Relaxed structures from a DFT study of these cases:
- tricarbonyl(trimethylenemethane)ruthenium adsorbed on a full inhibitor layer of pivalic acid (bound by tBuCOOH → C5H9O2* + ½ H2; 3.8 per nm²) on bare Ru(0001)
- the reaction Ru(tmm)(CO)3 → C7H5O3Ru* + H* (by C-H scission; Ru(tmm)(CO)3 = tricarbonyl(trimethylenemethane)ruthenium) at a full inhibitor layer of pivalic acid (bound by tBuCOOH → C5H9O2* + ½ H2; 3.8 per nm²) on bare Ru(0001)
- the reaction [C5H9O2]* + Ru(tmm)(CO)3 → [C5H9O2]Ru(tmm)(CO)2* + CO (Ru(tmm)(CO)3 = tricarbonyl(trimethylenemethane)ruthenium) at a full inhibitor layer of pivalic acid (bound by tBuCOOH → C5H9O2* + ½ H2; 3.8 per nm²) on bare Ru(0001)
- tricarbonyl(trimethylenemethane)ruthenium adsorbed on a full inhibitor layer of pivalic acid (bound by tBuCOOH → C5H9O2* + ½ H2; 3.8 per nm²), less one molecule per cell, on bare Ru(0001)
- the reaction Ru(tmm)(CO)3 → C7H5O3Ru* + H* (by C-H scission; Ru(tmm)(CO)3 = tricarbonyl(trimethylenemethane)ruthenium) at a full inhibitor layer of pivalic acid (bound by tBuCOOH → C5H9O2* + ½ H2; 3.8 per nm²), less one molecule per cell, on bare Ru(0001)
- the reaction Ru(tmm)(CO)3 → Ru(tmm)(CO)2* + CO* (Ru(tmm)(CO)3 = tricarbonyl(trimethylenemethane)ruthenium) at a full inhibitor layer of pivalic acid (bound by tBuCOOH → C5H9O2* + ½ H2; 3.8 per nm²), less one molecule per cell, on bare Ru(0001)
- the reaction Ru(tmm)(CO)3 → Ru(tmm)(CO)3* (between the inhibitors; Ru(tmm)(CO)3 = tricarbonyl(trimethylenemethane)ruthenium) at a full inhibitor layer of pivalic acid (bound by tBuCOOH → C5H9O2* + ½ H2; 3.8 per nm²), less one molecule per cell, on bare Ru(0001)
- the reaction [C5H9O2]* + Ru(tmm)(CO)3 → [C5H9O2]Ru(tmm)(CO)2* + CO (Ru(tmm)(CO)3 = tricarbonyl(trimethylenemethane)ruthenium) at a full inhibitor layer of pivalic acid (bound by tBuCOOH → C5H9O2* + ½ H2; 3.8 per nm²), less one molecule per cell, on bare Ru(0001)

They can include metastable forms and reference structures, such as a clean host or a free molecule. Learned potentials proposed many of the starting structures, and made any amorphous part.

A slab (C32H51O13Ru101), relaxed in r2SCAN+rVV10 with the first 50 atoms held:
197
Lattice="13.485 0 0 -6.7425 11.6784 0 0 0 30" pbc="T T F"
Ru 0 1.557 6
Ru 2.697 1.557 6
Ru 5.394 1.557 6
Ru 8.091 1.557 6
Ru 10.788 1.557 6
Ru -1.349 3.893 6
Ru 1.348 3.893 6
Ru 4.045 3.893 6
Ru 6.742 3.893 6
Ru 9.439 3.893 6
Ru -2.697 6.229 6
Ru 0 6.229 6
Ru 2.697 6.229 6
Ru 5.394 6.229 6
Ru 8.091 6.229 6
Ru -4.046 8.564 6
Ru -1.349 8.564 6
Ru 1.348 8.564 6
Ru 4.045 8.564 6
Ru 6.742 8.564 6
Ru -5.394 10.9 6
Ru -2.697 10.9 6
Ru 0 10.9 6
Ru 2.697 10.9 6
Ru 5.394 10.9 6
Ru 1.348 0.779 8.126
Ru 4.045 0.779 8.126
Ru 6.742 0.779 8.126
Ru 9.439 0.779 8.126
Ru 12.136 0.779 8.126
Ru 0 3.114 8.126
Ru 2.697 3.114 8.126
Ru 5.394 3.114 8.126
Ru 8.091 3.114 8.126
Ru 10.788 3.114 8.126
Ru -1.349 5.45 8.126
Ru 1.348 5.45 8.126
Ru 4.045 5.45 8.126
Ru 6.742 5.45 8.126
Ru 9.439 5.45 8.126
Ru -2.697 7.786 8.126
Ru 0 7.786 8.126
Ru 2.697 7.786 8.126
Ru 5.394 7.786 8.126
Ru 8.091 7.786 8.126
Ru -4.046 10.121 8.126
Ru -1.349 10.121 8.126
Ru 1.348 10.121 8.126
Ru 4.045 10.121 8.126
Ru 6.742 10.121 8.126
Ru 2.698 1.544 10.221
Ru 0.006 1.555 10.237
Ru 10.787 1.556 10.248
Ru -1.35 3.899 10.25
Ru 1.331 3.897 10.235
Ru 4.043 3.909 10.239
Ru -2.709 6.23 10.235
Ru 0.003 6.221 10.244
Ru 2.694 6.224 10.231
Ru 5.405 6.236 10.203
Ru 1.351 8.556 10.243
Ru 2.702 10.896 10.248
Ru 5.399 1.555 10.25
Ru 8.092 1.554 10.273
Ru 6.752 3.89 10.271
Ru 9.433 3.884 10.274
Ru 8.094 6.227 10.259
Ru -4.038 8.567 10.262
Ru -1.354 8.563 10.268
Ru 4.05 8.568 10.251
Ru 6.745 8.574 10.272
Ru -5.397 10.892 10.261
Ru -2.675 10.887 10.271
Ru 0.002 10.895 10.269
Ru 5.396 10.89 10.25
Ru 1.328 0.808 12.257
Ru 4.043 0.781 12.281
Ru 6.735 0.787 12.308
Ru 9.472 0.761 12.294
Ru 12.171 0.77 12.253
Ru -0.01 3.092 12.316
Ru 2.682 3.12 12.32
Ru 5.372 3.144 12.275
Ru 10.792 3.071 12.312
Ru -1.321 5.44 12.308
Ru 6.733 5.45 12.292
Ru 9.446 5.41 12.298
Ru 0.031 7.738 12.277
Ru -2.7 7.763 12.327
Ru 2.67 7.779 12.276
Ru 5.368 7.803 12.312
Ru 8.133 7.78 12.311
Ru 1.372 10.095 12.295
Ru 4.058 10.092 12.278
Ru -4.049 10.15 12.293
Ru 8.039 3.095 12.356
Ru 4.057 5.516 12.362
Ru -1.287 10.076 12.355
Ru 6.757 10.15 12.372
Ru 1.402 5.381 12.487
C -0.075 4.849 13.823
C 5.432 6.305 13.975
C 3.447 2.424 14.086
H 6.481 5.859 14.144
H 5.604 7.433 14.175
O -4.172 10.401 14.319
O 9.789 0.752 14.352
O 6.666 0.909 14.373
O 3.793 1.304 14.414
O 10.851 2.72 14.371
H 8.823 5.043 14.425
O -2.906 7.622 14.421
O 8.335 7.657 14.398
O 1.321 9.957 14.356
O 7.657 2.905 14.514
O -0.915 9.796 14.455
O 7.082 10.312 14.494
Ru 3.15 4.323 14.559
C 10.526 1.621 14.906
H 10.584 5.022 14.869
C -4.033 7.359 14.929
C 0.242 9.646 14.949
C 7.08 1.903 15.033
O -0.299 4.68 14.98
H 1.018 7.172 14.953
H 3.073 7.268 14.956
C -5.244 10.406 14.994
C 4.635 5.809 15.122
H -0.419 0.87 15.169
H -0.722 7.268 15.248
C 9.566 5.084 15.251
H 5.823 4.047 15.395
C 3.42 6.401 15.507
H -0.596 2.547 15.738
C 4.943 4.567 15.748
C 0.259 7.401 15.705
H 9.368 4.19 15.832
H 4.827 10.836 15.884
C -0.793 1.505 15.978
H 1.566 1.09 16.07
C 2.16 3.93 16.093
C 9.396 6.365 16.084
C 11.205 1.264 16.226
H 7.22 6.203 16.16
C 0.401 8.833 16.242
H 2.582 8.99 16.197
H -2.996 10.009 16.278
H 5.128 0.544 16.372
H 3.189 11.175 16.364
H 3.084 6.321 16.532
H 0.371 6.676 16.515
C -5.044 10.6 16.5
H 0.622 11.39 16.459
C 4.216 11.465 16.537
H 3.132 0.536 16.601
C 6.866 1.798 16.561
H 4.711 2.244 16.575
H -1.974 6.408 16.588
C 2.067 0.401 16.742
H 8.734 0.742 16.816
H 4.72 4.46 16.803
C 8.064 6.393 16.822
H -1.659 8.787 16.836
H -0.26 1.257 16.892
C 5.408 1.466 16.878
H -4.036 8.728 16.915
C 1.762 8.998 16.913
C -3.832 9.795 16.935
C 7.682 0.591 17.005
H 6.837 9.206 16.951
H 10.938 3.236 17.088
H 8.368 3.259 17.125
O 1.612 3.718 17.084
C -2.94 6.394 17.085
H 6.738 3.898 17.165
H 6.419 10.885 17.229
C 7.335 3.013 17.348
H 7.902 7.356 17.306
C -0.704 9.068 17.258
C 7.221 10.166 17.3
C 10.829 2.192 17.388
H 1.819 9.921 17.487
H 8.072 5.63 17.6
H 1.902 8.172 17.615
H -0.755 10.106 17.589
H 4.469 11.246 17.576
H -2.993 5.482 17.685
H 1.812 0.677 17.769
H 9.828 2.028 17.774
H -3.004 7.238 17.771
H 5.313 1.32 17.958
H -3.564 10.065 17.96
H 7.537 0.423 18.076
H -0.518 8.439 18.133
H 11.532 2.01 18.204
H 7.271 2.781 18.415
H 7.501 10.07 18.352

A slab (C25H45O10Ru100), relaxed in r2SCAN+rVV10 with the first 50 atoms held:
180
Lattice="13.485 0 0 -6.7425 11.6784 0 0 0 25" pbc="T T F"
Ru 0 1.557 6
Ru 2.697 1.557 6
Ru 5.394 1.557 6
Ru 8.091 1.557 6
Ru 10.788 1.557 6
Ru -1.349 3.893 6
Ru 1.348 3.893 6
Ru 4.045 3.893 6
Ru 6.742 3.893 6
Ru 9.439 3.893 6
Ru -2.697 6.229 6
Ru 0 6.229 6
Ru 2.697 6.229 6
Ru 5.394 6.229 6
Ru 8.091 6.229 6
Ru -4.046 8.564 6
Ru -1.349 8.564 6
Ru 1.348 8.564 6
Ru 4.045 8.564 6
Ru 6.742 8.564 6
Ru -5.394 10.9 6
Ru -2.697 10.9 6
Ru 0 10.9 6
Ru 2.697 10.9 6
Ru 5.394 10.9 6
Ru 1.348 0.779 8.126
Ru 4.045 0.779 8.126
Ru 6.742 0.779 8.126
Ru 9.439 0.779 8.126
Ru 12.136 0.779 8.126
Ru 0 3.114 8.126
Ru 2.697 3.114 8.126
Ru 5.394 3.114 8.126
Ru 8.091 3.114 8.126
Ru 10.788 3.114 8.126
Ru -1.349 5.45 8.126
Ru 1.348 5.45 8.126
Ru 4.045 5.45 8.126
Ru 6.742 5.45 8.126
Ru 9.439 5.45 8.126
Ru -2.697 7.786 8.126
Ru 0 7.786 8.126
Ru 2.697 7.786 8.126
Ru 5.394 7.786 8.126
Ru 8.091 7.786 8.126
Ru -4.046 10.121 8.126
Ru -1.349 10.121 8.126
Ru 1.348 10.121 8.126
Ru 4.045 10.121 8.126
Ru 6.742 10.121 8.126
Ru 2.7 1.56 10.236
Ru 4.039 3.901 10.243
Ru 6.742 3.897 10.249
Ru -2.692 6.226 10.242
Ru 5.392 6.233 10.236
Ru 2.703 10.9 10.244
Ru 8.084 1.548 10.26
Ru -0.011 1.553 10.265
Ru 5.397 1.557 10.275
Ru 10.792 1.561 10.262
Ru -1.35 3.892 10.26
Ru 1.346 3.891 10.255
Ru 9.445 3.889 10.262
Ru -0.001 6.224 10.251
Ru 2.7 6.234 10.255
Ru 8.084 6.233 10.254
Ru -4.049 8.555 10.259
Ru -1.349 8.57 10.257
Ru 1.35 8.568 10.254
Ru 4.043 8.562 10.255
Ru 6.739 8.565 10.261
Ru -5.398 10.895 10.253
Ru -2.685 10.894 10.26
Ru 0.001 10.908 10.286
Ru 5.403 10.894 10.266
Ru 1.36 0.816 12.296
Ru 3.975 0.789 12.29
Ru 9.415 0.784 12.27
Ru 12.098 0.766 12.318
Ru 0.029 3.149 12.289
Ru 8.104 3.137 12.277
Ru 2.673 3.16 12.277
Ru 5.402 3.155 12.3
Ru -1.324 5.434 12.29
Ru 1.355 5.443 12.302
Ru 9.436 5.403 12.266
Ru 4.027 5.479 12.293
Ru 6.747 5.452 12.283
Ru -2.7 7.744 12.317
Ru 0.013 7.725 12.273
Ru 2.705 7.765 12.301
Ru 5.372 7.78 12.3
Ru 8.092 7.761 12.326
Ru -4.023 10.108 12.289
Ru -1.309 10.092 12.337
Ru 1.363 10.124 12.328
Ru 4.059 10.075 12.282
Ru 6.717 10.107 12.313
Ru 6.704 0.823 12.378
Ru 10.795 3.109 12.363
O 2.791 0.828 14.171
O 11.539 0.679 14.341
O 5.501 3.154 14.361
O -2.919 7.444 14.386
O 8.326 7.556 14.396
O -1.027 9.811 14.409
O 1.207 9.994 14.398
O -3.95 10.281 14.401
O 6.278 1.057 14.484
O 10.881 2.816 14.483
H 6.501 10.663 14.58
C -4.363 11.419 14.737
H 0.287 1.511 14.924
C -4.047 7.261 14.929
C 11.026 1.657 14.968
C 5.769 2.091 15
C 0.107 9.681 14.95
H 8.775 0.345 15.218
H -0.38 7.113 15.186
H 1.374 7.383 15.248
H 8.519 2.087 15.442
H 8.592 4.725 15.359
H 7.516 9.447 15.404
C 7.04 10.418 15.515
C 0.443 7.467 15.815
C -5.413 11.509 15.837
C 0.695 1.219 15.894
C 8.905 1.18 15.91
H 3.278 2.168 15.886
H -2.452 5.196 15.866
H 7.347 5.849 15.921
H 1.411 1.978 16.199
C 8.331 5.438 16.15
C 10.375 1.357 16.312
H 3.953 3.749 16.255
C 9.38 6.544 16.278
C 0.212 8.923 16.274
H 6.281 10.364 16.294
H 4.089 10.914 16.251
H 4.763 0.033 16.435
C 5.365 2.112 16.478
H -1.941 8.869 16.464
H 2.338 9.282 16.518
H -0.117 1.216 16.621
C 3.95 2.7 16.553
C -2.751 5.932 16.617
H -1.979 6.69 16.671
H 0.512 6.811 16.687
H 8.316 0.963 16.802
H 10.057 3.419 16.865
H 6.217 4.053 16.883
C 10.857 0.065 16.957
H 6.4 0.286 17.003
C 5.392 0.697 17.029
H 8.279 4.896 17.095
H 8.003 8.01 17.12
C -1.067 9.018 17.098
C 1.417 9.376 17.091
H -4.153 10.278 17.121
C -4.746 11.188 17.184
C 10.509 2.525 17.28
H 7.314 2.726 17.291
C 6.273 3.043 17.285
H 11.869 0.161 17.351
C 8.939 7.513 17.38
H 1.313 10.415 17.407
H 2.64 0.327 17.505
H 11.555 2.745 17.507
H 3.578 2.626 17.578
H -2.811 5.435 17.587
H -3.784 8.269 17.571
H -1.153 9.988 17.584
H 3.458 11.504 17.796
H -1.054 8.257 17.881
H -5.523 11.045 17.939
H 1.498 8.757 17.988
H 5.039 0.688 18.064
H 10.001 2.277 18.216
H 5.917 3.067 18.319
H 8.784 6.952 18.304

A slab (C32H51O13Ru101), relaxed in r2SCAN+rVV10 with the first 50 atoms held:
197
Lattice="13.485 0 0 -6.7425 11.6784 0 0 0 30" pbc="T T F"
Ru 0 1.557 6
Ru 2.697 1.557 6
Ru 5.394 1.557 6
Ru 8.091 1.557 6
Ru 10.788 1.557 6
Ru -1.349 3.893 6
Ru 1.348 3.893 6
Ru 4.045 3.893 6
Ru 6.742 3.893 6
Ru 9.439 3.893 6
Ru -2.697 6.229 6
Ru 0 6.229 6
Ru 2.697 6.229 6
Ru 5.394 6.229 6
Ru 8.091 6.229 6
Ru -4.046 8.564 6
Ru -1.349 8.564 6
Ru 1.348 8.564 6
Ru 4.045 8.564 6
Ru 6.742 8.564 6
Ru -5.394 10.9 6
Ru -2.697 10.9 6
Ru 0 10.9 6
Ru 2.697 10.9 6
Ru 5.394 10.9 6
Ru 1.348 0.779 8.126
Ru 4.045 0.779 8.126
Ru 6.742 0.779 8.126
Ru 9.439 0.779 8.126
Ru 12.136 0.779 8.126
Ru 0 3.114 8.126
Ru 2.697 3.114 8.126
Ru 5.394 3.114 8.126
Ru 8.091 3.114 8.126
Ru 10.788 3.114 8.126
Ru -1.349 5.45 8.126
Ru 1.348 5.45 8.126
Ru 4.045 5.45 8.126
Ru 6.742 5.45 8.126
Ru 9.439 5.45 8.126
Ru -2.697 7.786 8.126
Ru 0 7.786 8.126
Ru 2.697 7.786 8.126
Ru 5.394 7.786 8.126
Ru 8.091 7.786 8.126
Ru -4.046 10.121 8.126
Ru -1.349 10.121 8.126
Ru 1.348 10.121 8.126
Ru 4.045 10.121 8.126
Ru 6.742 10.121 8.126
Ru -0.012 1.559 10.245
Ru 2.701 1.554 10.242
Ru 8.094 1.552 10.249
Ru 4.037 3.891 10.243
Ru 6.743 3.901 10.249
Ru -0.004 6.229 10.248
Ru 2.696 6.224 10.248
Ru 5.384 6.226 10.203
Ru 5.402 1.552 10.253
Ru 10.789 1.558 10.262
Ru -1.354 3.893 10.262
Ru 1.354 3.891 10.253
Ru 9.447 3.891 10.26
Ru -2.698 6.233 10.25
Ru 8.089 6.238 10.267
Ru -4.04 8.576 10.287
Ru -1.35 8.564 10.263
Ru 1.341 8.575 10.264
Ru 4.045 8.564 10.252
Ru 6.746 8.564 10.268
Ru -5.394 10.893 10.266
Ru -2.702 10.892 10.267
Ru 0.005 10.898 10.278
Ru 2.695 10.899 10.251
Ru 5.402 10.893 10.255
Ru 1.347 0.805 12.286
Ru 4.044 0.813 12.262
Ru 6.729 0.804 12.328
Ru 9.419 0.768 12.274
Ru 12.126 0.764 12.31
Ru 2.708 3.111 12.299
Ru 5.429 3.112 12.288
Ru 8.107 3.139 12.268
Ru 0.023 3.15 12.277
Ru -1.333 5.439 12.291
Ru 1.323 5.432 12.31
Ru 9.442 5.403 12.27
Ru 6.764 5.456 12.299
Ru 0.008 7.718 12.275
Ru -2.692 7.754 12.334
Ru 2.687 7.789 12.317
Ru 5.388 7.805 12.332
Ru 8.13 7.789 12.344
Ru -1.335 10.101 12.323
Ru 4.054 10.12 12.276
Ru 6.712 10.106 12.29
Ru 10.8 3.107 12.353
Ru 4.013 5.415 12.362
Ru 1.337 10.12 12.35
Ru -4.062 10.182 12.374
H 2.7 4.669 13.416
C 5.184 6.212 13.815
O 1.479 0.858 14.335
O 5.813 3.127 14.333
H 6.098 5.706 14.251
H 2.612 7.145 14.275
O 11.85 0.771 14.389
O 6.342 0.954 14.396
O -2.873 7.432 14.411
O 8.382 7.559 14.428
O -1.159 9.879 14.398
O 1.08 9.957 14.435
O 10.918 2.81 14.452
C 4.805 7.422 14.534
O -4.138 10.606 14.512
C 3.406 7.792 14.704
C 5.944 2.02 14.939
H 3.156 8.821 14.933
H 8.889 0.439 14.98
C 11.171 1.676 14.958
C -3.996 7.235 14.957
C -0.048 9.718 14.972
C -4.792 11.57 15.007
H 8.763 4.653 15.241
H -0.588 7.193 15.212
H 8.621 2.152 15.382
H 1.161 7.41 15.411
H 6.634 7.759 15.642
C 5.589 8.022 15.585
H 6.422 10.683 15.62
H 3.414 1.864 15.731
C 8.99 1.199 15.766
H 5.358 9.059 15.774
H 4.005 3.509 15.945
H -2.319 5.218 15.853
H 7.445 5.664 15.856
C 0.197 7.528 15.893
H 7.674 9.494 16.011
C 8.451 5.302 16.068
H 4.064 10.867 16.103
C 10.44 1.322 16.247
H -0.011 1.403 16.246
C 9.429 6.459 16.278
C -0.025 8.992 16.32
C 7.184 10.402 16.348
H -1.81 11.608 16.347
C 5.491 2 16.386
C 4.044 2.501 16.356
H -2.177 8.904 16.418
Ru 4.157 6.722 16.527
C -5.264 11.516 16.464
H 8.367 0.876 16.599
C -2.691 5.886 16.634
H 2.065 9.451 16.671
H 6.328 3.942 16.759
C 2.695 5.481 16.845
H -1.965 6.672 16.784
H 0.183 6.885 16.775
C 4.118 11.667 16.845
H 6.583 0.212 16.866
C 5.568 0.594 16.927
C 0.816 1.141 16.902
H 1.515 1.976 16.902
H 10.207 3.37 16.874
H 8.415 4.707 16.981
O 1.81 4.803 17.11
C -1.335 9.071 17.087
H -3.593 10.291 17.077
H 11.869 0.029 17.243
C 6.32 2.962 17.226
H 7.918 7.72 17.234
C 1.123 9.442 17.211
C 10.561 2.431 17.284
H 7.348 2.625 17.346
H 6.705 10.216 17.313
H 3.636 2.514 17.37
C 8.918 7.334 17.428
C -4.212 11.09 17.474
H 11.596 2.563 17.607
H -2.773 5.322 17.565
H -3.903 8.174 17.624
H -1.457 10.028 17.584
H 0.954 10.438 17.62
H 3.441 11.418 17.665
H 3.166 0.243 17.763
C 5.371 5.976 17.79
C 3.839 8.013 17.83
H 0.438 1.018 17.921
H -1.337 8.305 17.866
H 5.255 0.574 17.973
H 1.208 8.754 18.053
H 9.959 2.179 18.162
H 5.871 3.053 18.217
H 8.865 6.723 18.332
H -4.713 10.723 18.374
O 6.078 5.72 18.657
O 3.797 8.764 18.699

A slab (C32H51O13Ru101), relaxed in r2SCAN+rVV10 with the first 50 atoms held:
197
Lattice="13.485 0 0 -6.7425 11.6784 0 0 0 30" pbc="T T F"
Ru 0 1.557 6
Ru 2.697 1.557 6
Ru 5.394 1.557 6
Ru 8.091 1.557 6
Ru 10.788 1.557 6
Ru -1.349 3.893 6
Ru 1.348 3.893 6
Ru 4.045 3.893 6
Ru 6.742 3.893 6
Ru 9.439 3.893 6
Ru -2.697 6.229 6
Ru 0 6.229 6
Ru 2.697 6.229 6
Ru 5.394 6.229 6
Ru 8.091 6.229 6
Ru -4.046 8.564 6
Ru -1.349 8.564 6
Ru 1.348 8.564 6
Ru 4.045 8.564 6
Ru 6.742 8.564 6
Ru -5.394 10.9 6
Ru -2.697 10.9 6
Ru 0 10.9 6
Ru 2.697 10.9 6
Ru 5.394 10.9 6
Ru 1.348 0.779 8.126
Ru 4.045 0.779 8.126
Ru 6.742 0.779 8.126
Ru 9.439 0.779 8.126
Ru 12.136 0.779 8.126
Ru 0 3.114 8.126
Ru 2.697 3.114 8.126
Ru 5.394 3.114 8.126
Ru 8.091 3.114 8.126
Ru 10.788 3.114 8.126
Ru -1.349 5.45 8.126
Ru 1.348 5.45 8.126
Ru 4.045 5.45 8.126
Ru 6.742 5.45 8.126
Ru 9.439 5.45 8.126
Ru -2.697 7.786 8.126
Ru 0 7.786 8.126
Ru 2.697 7.786 8.126
Ru 5.394 7.786 8.126
Ru 8.091 7.786 8.126
Ru -4.046 10.121 8.126
Ru -1.349 10.121 8.126
Ru 1.348 10.121 8.126
Ru 4.045 10.121 8.126
Ru 6.742 10.121 8.126
Ru -0.012 1.559 10.245
Ru 2.701 1.554 10.241
Ru 8.094 1.552 10.249
Ru 4.037 3.892 10.243
Ru 6.743 3.901 10.248
Ru -0.004 6.228 10.248
Ru 2.696 6.224 10.249
Ru 5.384 6.226 10.202
Ru 5.401 1.552 10.253
Ru 10.789 1.558 10.262
Ru -1.354 3.893 10.262
Ru 1.354 3.891 10.253
Ru 9.447 3.891 10.26
Ru -2.698 6.233 10.25
Ru 8.089 6.238 10.267
Ru -4.04 8.576 10.287
Ru -1.35 8.563 10.263
Ru 1.341 8.574 10.264
Ru 4.045 8.564 10.253
Ru 6.745 8.564 10.268
Ru -5.394 10.893 10.265
Ru -2.702 10.892 10.267
Ru 0.005 10.898 10.277
Ru 2.695 10.898 10.251
Ru 5.402 10.893 10.255
Ru 1.347 0.804 12.286
Ru 4.044 0.813 12.262
Ru 6.729 0.804 12.328
Ru 9.418 0.767 12.274
Ru 12.125 0.764 12.31
Ru 2.707 3.111 12.298
Ru 5.428 3.112 12.288
Ru 8.107 3.138 12.268
Ru 0.023 3.15 12.277
Ru -1.334 5.438 12.291
Ru 1.323 5.432 12.311
Ru 9.442 5.402 12.27
Ru 6.763 5.455 12.299
Ru 0.008 7.718 12.275
Ru -2.692 7.754 12.334
Ru 2.687 7.79 12.317
Ru 5.387 7.804 12.332
Ru 8.129 7.788 12.344
Ru -1.335 10.101 12.322
Ru 4.054 10.119 12.275
Ru 6.711 10.105 12.29
Ru 10.799 3.106 12.353
Ru 4.013 5.415 12.362
Ru 1.337 10.12 12.35
Ru -4.062 10.182 12.374
H 2.7 4.669 13.416
C 5.188 6.21 13.813
H 6.102 5.701 14.247
O 1.478 0.856 14.335
O 5.809 3.125 14.334
H 2.614 7.146 14.278
O 11.848 0.771 14.389
O 6.34 0.952 14.395
O -2.874 7.429 14.411
O 8.381 7.556 14.428
O -1.16 9.878 14.397
O 1.08 9.956 14.434
O 10.911 2.807 14.452
C 4.809 7.413 14.54
O -4.137 10.604 14.51
C 3.412 7.789 14.706
C 5.94 2.017 14.939
H 3.167 8.818 14.941
H 8.884 0.437 14.98
C 11.166 1.674 14.958
C -3.997 7.232 14.956
C -0.048 9.716 14.971
C -4.793 11.567 15.006
H 8.752 4.652 15.239
H -0.594 7.191 15.208
H 8.615 2.148 15.387
H 1.156 7.408 15.399
C 5.591 8.005 15.597
H 6.416 10.679 15.612
H 3.408 1.864 15.728
H 6.635 7.739 15.655
C 8.985 1.195 15.767
H -2.323 5.206 15.848
H 5.363 9.042 15.789
H 4.001 3.507 15.949
H 7.44 5.665 15.865
C 0.196 7.524 15.886
H 7.669 9.488 15.998
C 8.446 5.3 16.069
H 4.062 10.863 16.098
C 10.436 1.317 16.247
H -0.012 1.399 16.246
C 9.43 6.453 16.277
C -0.025 8.987 16.318
C 7.179 10.395 16.339
H -1.818 11.603 16.343
C 5.486 1.996 16.385
C 4.039 2.498 16.356
H -2.178 8.898 16.416
Ru 4.151 6.709 16.531
C -5.268 11.508 16.461
H 8.364 0.869 16.6
C -2.691 5.876 16.629
H 2.065 9.446 16.67
H 6.327 3.935 16.762
C 2.682 5.475 16.849
H -1.962 6.66 16.774
H 0.186 6.88 16.767
C 4.115 11.662 16.841
H 6.575 0.205 16.863
C 5.56 0.588 16.924
C 0.812 1.132 16.904
H 1.513 1.964 16.912
H 10.203 3.364 16.878
H 8.415 4.703 16.98
O 1.795 4.802 17.123
C -1.336 9.065 17.085
H -3.598 10.281 17.071
H 11.867 0.023 17.239
C 6.315 2.955 17.228
H 7.93 7.727 17.238
C 1.122 9.435 17.209
C 10.558 2.424 17.286
H 6.7 10.204 17.303
H 3.631 2.509 17.37
H 7.342 2.615 17.351
C 8.926 7.328 17.43
C -4.218 11.077 17.471
H 11.593 2.556 17.608
H -2.772 5.315 17.561
H -3.886 8.16 17.632
H -1.458 10.021 17.583
H 0.953 10.43 17.622
H 3.439 11.41 17.661
H 3.159 0.23 17.765
C 5.365 5.964 17.793
C 3.833 8.004 17.832
H 0.429 1.003 17.92
H -1.336 8.297 17.861
H 5.247 0.568 17.971
H 1.208 8.745 18.05
H 9.957 2.17 18.163
H 5.864 3.047 18.218
H 8.865 6.714 18.332
H -4.721 10.705 18.368
O 6.071 5.712 18.663
O 3.792 8.759 18.697
